Relaxed structures: I-42d CuAlS2(101) on Pm-3m SrTiO3(110)

2 cells of CuAlS2(101) on 3 of SrTiO3(110), with [010] along [1-10]; the film is strained by +4.6% and +0.0% in the plane and −2.4% along its normal. The learned potential PET-MAD placed the film on the substrate, for up to three pairs of terminations. DFT then relaxed up to 6 Å on each side of the interface, with the rest of the substrate held and the rest of the film rigid, and the same atoms of each slab alone.

The interface (16 Al, 16 Cu, 63 O, 32 S, 21 Sr and 21 Ti atoms), relaxed in r2SCAN+rVV10:
169
Lattice="0 5.5182 0 -11.7059 0 0 0 0 50.4" pbc="T T F"
O -9.752 4.438 6.54
O -5.85 4.438 6.54
O -1.948 4.438 6.54
O -11.704 2.602 7.446
O -7.802 2.602 7.446
O -3.9 2.602 7.446
Sr -11.704 0.075 7.622
Sr -7.802 0.075 7.622
Sr -3.901 0.075 7.622
Ti -9.754 3.034 7.569
Ti -5.852 3.034 7.569
Ti -1.95 3.034 7.569
O -9.754 1.203 8.859
O -5.852 1.203 8.859
O -1.95 1.203 8.859
O -9.755 3.964 9.119
O -5.854 3.964 9.119
O -1.952 3.964 9.119
Ti -9.753 0.065 10.346
Ti -5.851 0.065 10.346
Ti -1.949 0.065 10.346
Sr -11.705 2.793 10.392
Sr -7.803 2.793 10.392
Sr -3.901 2.793 10.392
O -7.804 5.502 10.354
O -3.902 5.502 10.354
O 0 5.502 10.354
O -9.755 1.38 11.739
O -5.853 1.38 11.739
O -1.951 1.38 11.739
O -9.755 4.139 11.739
O -5.853 4.139 11.739
O -1.951 4.139 11.739
Sr -7.804 0 13.118
Sr -3.902 0 13.118
Sr 0 0 13.118
Ti -9.755 2.759 13.118
O -7.804 2.759 13.118
Ti -5.853 2.759 13.118
O -3.902 2.759 13.118
Ti -1.951 2.759 13.118
O 0 2.759 13.118
O -9.755 1.38 14.498
O -5.853 1.38 14.498
O -1.951 1.38 14.498
O -9.755 4.139 14.498
O -5.853 4.139 14.498
O -1.951 4.139 14.498
Ti -9.755 0 15.877
O -7.804 0 15.877
Ti -5.853 0 15.877
O -3.902 0 15.877
Ti -1.951 0 15.877
O 0 0 15.877
Sr -7.804 2.759 15.877
Sr -3.902 2.759 15.877
Sr 0 2.759 15.877
O -9.755 1.38 17.257
O -5.853 1.38 17.257
O -1.951 1.38 17.257
O -9.755 4.139 17.257
O -5.853 4.139 17.257
O -1.951 4.139 17.257
Sr -7.804 0 18.636
Sr -3.902 0 18.636
Sr 0 0 18.636
Ti -9.755 2.759 18.636
O -7.804 2.759 18.636
Ti -5.853 2.759 18.636
O -3.902 2.759 18.636
Ti -1.951 2.759 18.636
O 0 2.759 18.636
O -1.964 4.223 19.873
O -5.868 1.273 19.977
O -9.763 4.137 20.014
O -9.7 1.394 20.061
O -1.981 1.438 20.073
O -5.859 4.018 20.15
Sr -3.86 2.732 21.324
Sr -11.651 2.767 21.329
Ti -9.715 0.041 21.427
Ti -1.945 0.022 21.394
O -11.685 0.068 21.363
Sr -7.888 2.776 21.414
O -7.799 5.415 21.396
Ti -5.849 5.486 21.387
O -3.95 5.479 21.411
O -1.874 3.857 22.396
O -5.997 1.557 22.655
O -9.849 4.081 22.762
O -2.02 1.083 22.896
O -9.619 1.283 22.902
O -5.862 4.42 23.126
O -3.901 2.732 23.879
Sr -11.675 0.106 23.968
O -0.027 2.53 23.993
Ti -5.813 2.71 24.009
Ti -1.9 2.986 24.012
Ti -9.797 2.921 24.215
O -7.862 2.933 24.196
Sr -3.879 0.07 24.275
Sr -7.773 0.052 24.364
O -1.786 4.439 24.909
O -5.776 1.503 25.496
O -10.26 4.189 25.496
S -9.498 1.257 26.412
S -3.784 3.654 26.623
Al -10.819 5.001 26.988
Al -5.435 2.256 27.08
S -1.099 0.698 27.312
S -7.117 3.725 27.485
Al -2.912 5.039 28.114
Al -8.807 2.457 28.178
S -4.672 0.892 28.716
S -10.581 3.699 28.779
Cu -0.665 2.169 29.064
Cu -6.475 5.067 29.24
S -8.205 1 29.82
S -2.306 3.7 29.84
Cu -4.084 2.337 30.424
Cu -9.95 5.143 30.479
S -0.052 0.95 30.985
S -5.877 3.685 31.005
Al -7.595 2.311 31.57
Al -1.744 5.059 31.56
S -3.509 0.868 32.139
S -9.362 3.627 32.139
Al -11.134 2.31 32.701
Al -5.281 5.069 32.701
S -7.023 0.908 33.257
S -1.17 3.667 33.257
Cu -2.962 2.322 33.859
Cu -8.815 5.081 33.859
S -10.572 0.964 34.436
S -4.719 3.723 34.436
Cu -6.463 2.31 35.013
Cu -0.61 5.069 35.013
S -2.391 0.917 35.608
S -8.244 3.676 35.608
Al -9.979 2.308 36.166
Al -4.126 5.067 36.166
S -5.889 0.868 36.736
S -0.036 3.627 36.736
Al -1.808 2.31 37.298
Al -7.66 5.069 37.298
S -9.403 0.908 37.854
S -3.55 3.667 37.854
Cu -5.342 2.322 38.456
Cu -11.195 5.081 38.456
S -1.246 0.964 39.033
S -7.099 3.723 39.033
Cu -8.817 2.294 39.646
Cu -2.964 5.053 39.646
S -4.753 0.908 40.175
S -10.606 3.667 40.175
Al -0.616 2.297 40.758
Al -6.469 5.056 40.758
S -8.269 0.803 41.336
S -2.417 3.562 41.336
Al -4.161 2.197 41.986
Al -10.014 4.956 41.986
S -0.149 0.777 42.403
S -6.002 3.536 42.403
Cu -8.141 2.621 42.636
Cu -2.288 5.38 42.636
Cu -10.706 2.352 43.275
Cu -4.853 5.112 43.275
S -3.586 1.186 43.87
S -9.439 3.945 43.87

The strained slab of I-42d CuAlS2(101) alone (16 Al, 16 Cu and 32 S atoms), relaxed in r2SCAN+rVV10:
64
Lattice="0 5.5182 0 -11.7059 0 0 0 0 30.72" pbc="T T F"
S -9.34 0.902 6.626
S -3.486 3.661 6.626
S -1.177 0.876 7.623
S -7.029 3.635 7.623
Al -5.042 2.702 7.776
Al -10.895 5.461 7.777
Al -8.702 2.27 8.231
Al -2.849 5.029 8.23
S -4.668 0.81 8.882
S -10.521 3.57 8.882
Cu -0.641 2.234 9.409
Cu -6.494 4.993 9.409
S -8.179 0.961 10.039
S -2.326 3.72 10.039
Cu -4.097 2.296 10.54
Cu -9.95 5.055 10.54
S -0.017 0.901 11.215
S -5.87 3.66 11.215
Al -7.604 2.296 11.769
Al -1.751 5.055 11.769
S -3.506 0.868 12.338
S -9.358 3.627 12.338
Al -11.13 2.31 12.901
Al -5.277 5.069 12.901
S -7.02 0.908 13.457
S -1.167 3.667 13.457
Cu -2.959 2.322 14.059
Cu -8.812 5.081 14.059
S -10.569 0.964 14.636
S -4.716 3.723 14.636
Cu -6.46 2.31 15.213
Cu -0.607 5.069 15.213
S -2.387 0.917 15.807
S -8.24 3.676 15.807
Al -9.976 2.308 16.365
Al -4.123 5.067 16.365
S -5.886 0.868 16.935
S -0.033 3.627 16.935
Al -1.804 2.31 17.498
Al -7.657 5.069 17.498
S -9.399 0.908 18.054
S -3.547 3.667 18.054
Cu -5.339 2.322 18.656
Cu -11.192 5.081 18.656
S -1.243 0.964 19.233
S -7.096 3.723 19.233
Cu -8.813 2.294 19.845
Cu -2.96 5.053 19.845
S -4.75 0.909 20.375
S -10.602 3.668 20.375
Al -0.612 2.298 20.957
Al -6.465 5.057 20.957
S -8.266 0.803 21.535
S -2.413 3.562 21.535
Al -4.157 2.197 22.186
Al -10.011 4.957 22.186
S -0.145 0.777 22.602
S -5.998 3.537 22.602
Cu -8.138 2.621 22.835
Cu -2.285 5.38 22.835
Cu -10.702 2.353 23.474
Cu -4.849 5.112 23.474
S -3.582 1.186 24.07
S -9.435 3.946 24.07

The interface (16 Al, 16 Cu, 63 O, 32 S, 21 Sr and 21 Ti atoms), relaxed in r2SCAN+rVV10:
169
Lattice="0 5.5182 0 -11.7059 0 0 0 0 51.2" pbc="T T F"
O -9.752 4.438 6.753
O -5.85 4.438 6.753
O -1.948 4.438 6.753
O -11.704 2.602 7.659
O -7.802 2.602 7.659
O -3.9 2.602 7.659
Sr -11.704 0.075 7.835
Sr -7.802 0.075 7.835
Sr -3.901 0.075 7.835
Ti -9.754 3.034 7.782
Ti -5.852 3.034 7.782
Ti -1.95 3.034 7.782
O -9.754 1.203 9.072
O -5.852 1.203 9.072
O -1.95 1.203 9.072
O -9.755 3.964 9.332
O -5.854 3.964 9.332
O -1.952 3.964 9.332
Ti -9.753 0.065 10.559
Ti -5.851 0.065 10.559
Ti -1.949 0.065 10.559
Sr -11.705 2.793 10.605
Sr -7.803 2.793 10.605
Sr -3.901 2.793 10.605
O -7.804 5.502 10.567
O -3.902 5.502 10.567
O 0 5.502 10.567
O -9.755 1.38 11.951
O -5.853 1.38 11.951
O -1.951 1.38 11.951
O -9.755 4.139 11.951
O -5.853 4.139 11.951
O -1.951 4.139 11.951
Sr -7.804 0 13.331
Sr -3.902 0 13.331
Sr 0 0 13.331
Ti -9.755 2.759 13.331
O -7.804 2.759 13.331
Ti -5.853 2.759 13.331
O -3.902 2.759 13.331
Ti -1.951 2.759 13.331
O 0 2.759 13.331
O -9.755 1.38 14.711
O -5.853 1.38 14.711
O -1.951 1.38 14.711
O -9.755 4.139 14.711
O -5.853 4.139 14.711
O -1.951 4.139 14.711
Ti -9.755 0 16.09
O -7.804 0 16.09
Ti -5.853 0 16.09
O -3.902 0 16.09
Ti -1.951 0 16.09
O 0 0 16.09
Sr -7.804 2.759 16.09
Sr -3.902 2.759 16.09
Sr 0 2.759 16.09
O -9.755 1.38 17.47
O -5.853 1.38 17.47
O -1.951 1.38 17.47
O -9.755 4.139 17.47
O -5.853 4.139 17.47
O -1.951 4.139 17.47
Sr -7.804 0 18.849
Sr -3.902 0 18.849
Sr 0 0 18.849
Ti -9.755 2.759 18.849
O -7.804 2.759 18.849
Ti -5.853 2.759 18.849
O -3.902 2.759 18.849
Ti -1.951 2.759 18.849
O 0 2.759 18.849
O -1.946 4.175 20.141
O -5.859 4.135 20.191
O -9.749 4.176 20.163
O -9.739 1.421 20.316
O -5.865 1.381 20.279
O -1.953 1.413 20.295
Sr -0.015 2.749 21.545
Ti -9.763 0.028 21.614
Ti -5.858 0.029 21.632
Ti -1.942 0.023 21.615
Sr -7.764 2.765 21.583
Sr -3.927 2.755 21.564
O -11.696 5.48 21.58
O -7.811 5.456 21.638
O -3.9 5.479 21.604
O -1.946 3.869 22.739
O -9.791 3.903 22.793
O -5.825 3.944 22.866
O -1.921 1.102 23.145
O -5.863 1.176 23.114
O -9.766 1.112 23.195
Sr -3.907 0.036 24.285
O -7.794 2.606 24.323
Ti -9.742 2.889 24.267
Ti -1.965 2.94 24.302
Sr -7.776 0.031 24.386
O -3.916 2.549 24.387
Ti -5.839 2.945 24.409
O 0 2.595 24.457
Sr -0.007 5.512 24.47
O -2.076 4.336 25.309
O -9.64 4.275 25.433
O -5.813 4.411 25.452
S -6.144 1.875 27.068
Cu -10.138 3.461 27.109
Cu -5.395 5.332 27.12
S -0.228 4.796 27.398
Cu -7.615 0.676 28.279
Cu -1.77 3.548 28.356
S -9.602 1.822 28.465
S -3.824 4.502 28.452
Al -5.534 3.056 28.887
Al -11.363 0.471 29.096
S -1.474 1.755 29.626
S -7.276 4.425 29.566
Al -3.256 0.425 30.136
Al -9.092 3.22 30.182
S -4.963 1.805 30.701
S -10.784 4.587 30.793
Cu -6.741 0.423 31.246
Cu -0.905 3.239 31.3
S -8.463 1.871 31.895
S -2.639 4.646 31.895
Cu -10.219 0.469 32.474
Cu -4.366 3.228 32.474
S -0.294 1.835 33.069
S -6.147 4.594 33.069
Al -2.029 0.467 33.627
Al -7.882 3.226 33.627
S -3.792 1.786 34.197
S -9.645 4.545 34.197
Al -5.564 0.469 34.76
Al -11.417 3.229 34.76
S -7.306 1.827 35.316
S -1.453 4.586 35.316
Cu -9.099 0.481 35.917
Cu -3.246 3.24 35.917
S -10.855 1.882 36.494
S -5.002 4.641 36.494
Cu -0.893 0.469 37.072
Cu -6.746 3.228 37.072
S -2.674 1.835 37.666
S -8.527 4.594 37.666
Al -4.409 0.467 38.224
Al -10.262 3.226 38.224
S -6.172 1.786 38.794
S -0.319 4.545 38.794
Al -7.944 0.469 39.357
Al -2.091 3.229 39.357
S -9.68 1.821 39.908
S -3.827 4.58 39.908
Cu -11.453 0.496 40.61
Cu -5.6 3.255 40.61
S -1.536 1.878 41.081
S -7.389 4.637 41.081
Cu -3.219 0.369 41.71
Cu -9.072 3.128 41.71
S -5.032 1.728 42.23
S -10.885 4.487 42.23
Al -6.857 0.439 42.882
Al -1.004 3.198 42.882
Al -10.518 0.873 43.317
Al -4.665 3.632 43.317
S -8.53 1.794 43.509
S -2.677 4.553 43.509
S -0.368 1.817 44.476
S -6.221 4.577 44.476

The strained slab of I-42d CuAlS2(101) alone (16 Al, 16 Cu and 32 S atoms), relaxed in r2SCAN+rVV10:
64
Lattice="0 5.5182 0 -11.7059 0 0 0 0 30.72" pbc="T T F"
S -6.145 2.123 6.655
S -0.292 4.883 6.655
Cu -4.859 0.524 7.186
Cu -10.713 3.283 7.186
Cu -7.431 0.771 7.885
Cu -1.578 3.53 7.885
S -9.567 1.722 8.101
S -3.714 4.48 8.101
Al -11.39 0.371 8.532
Al -5.537 3.131 8.532
S -1.428 1.731 9.184
S -7.281 4.49 9.183
Al -3.231 0.46 9.762
Al -9.084 3.219 9.761
S -4.938 1.842 10.332
S -10.791 4.601 10.331
Cu -6.728 0.468 10.864
Cu -0.875 3.227 10.864
S -8.458 1.893 11.492
S -2.605 4.652 11.492
Cu -10.203 0.483 12.064
Cu -4.35 3.242 12.064
S -0.277 1.849 12.659
S -6.13 4.608 12.659
Al -2.013 0.481 13.217
Al -7.866 3.24 13.217
S -3.775 1.8 13.787
S -9.628 4.559 13.787
Al -5.547 0.483 14.35
Al -11.4 3.243 14.35
S -7.289 1.841 14.906
S -1.436 4.6 14.906
Cu -9.082 0.495 15.507
Cu -3.229 3.255 15.507
S -10.838 1.896 16.084
S -4.986 4.655 16.084
Cu -0.877 0.483 16.661
Cu -6.729 3.242 16.661
S -2.657 1.849 17.256
S -8.51 4.608 17.256
Al -4.393 0.481 17.814
Al -10.245 3.24 17.814
S -6.155 1.8 18.384
S -0.302 4.559 18.384
Al -7.927 0.483 18.947
Al -2.074 3.243 18.947
S -9.664 1.835 19.497
S -3.811 4.594 19.497
Cu -11.436 0.51 20.2
Cu -5.583 3.269 20.2
S -1.519 1.892 20.67
S -7.372 4.651 20.67
Cu -3.202 0.383 21.3
Cu -9.055 3.142 21.3
S -5.015 1.742 21.819
S -10.868 4.501 21.819
Al -6.84 0.453 22.471
Al -0.987 3.212 22.471
Al -10.502 0.887 22.907
Al -4.649 3.646 22.907
S -8.514 1.808 23.099
S -2.66 4.567 23.099
S -0.351 1.831 24.066
S -6.205 4.591 24.066
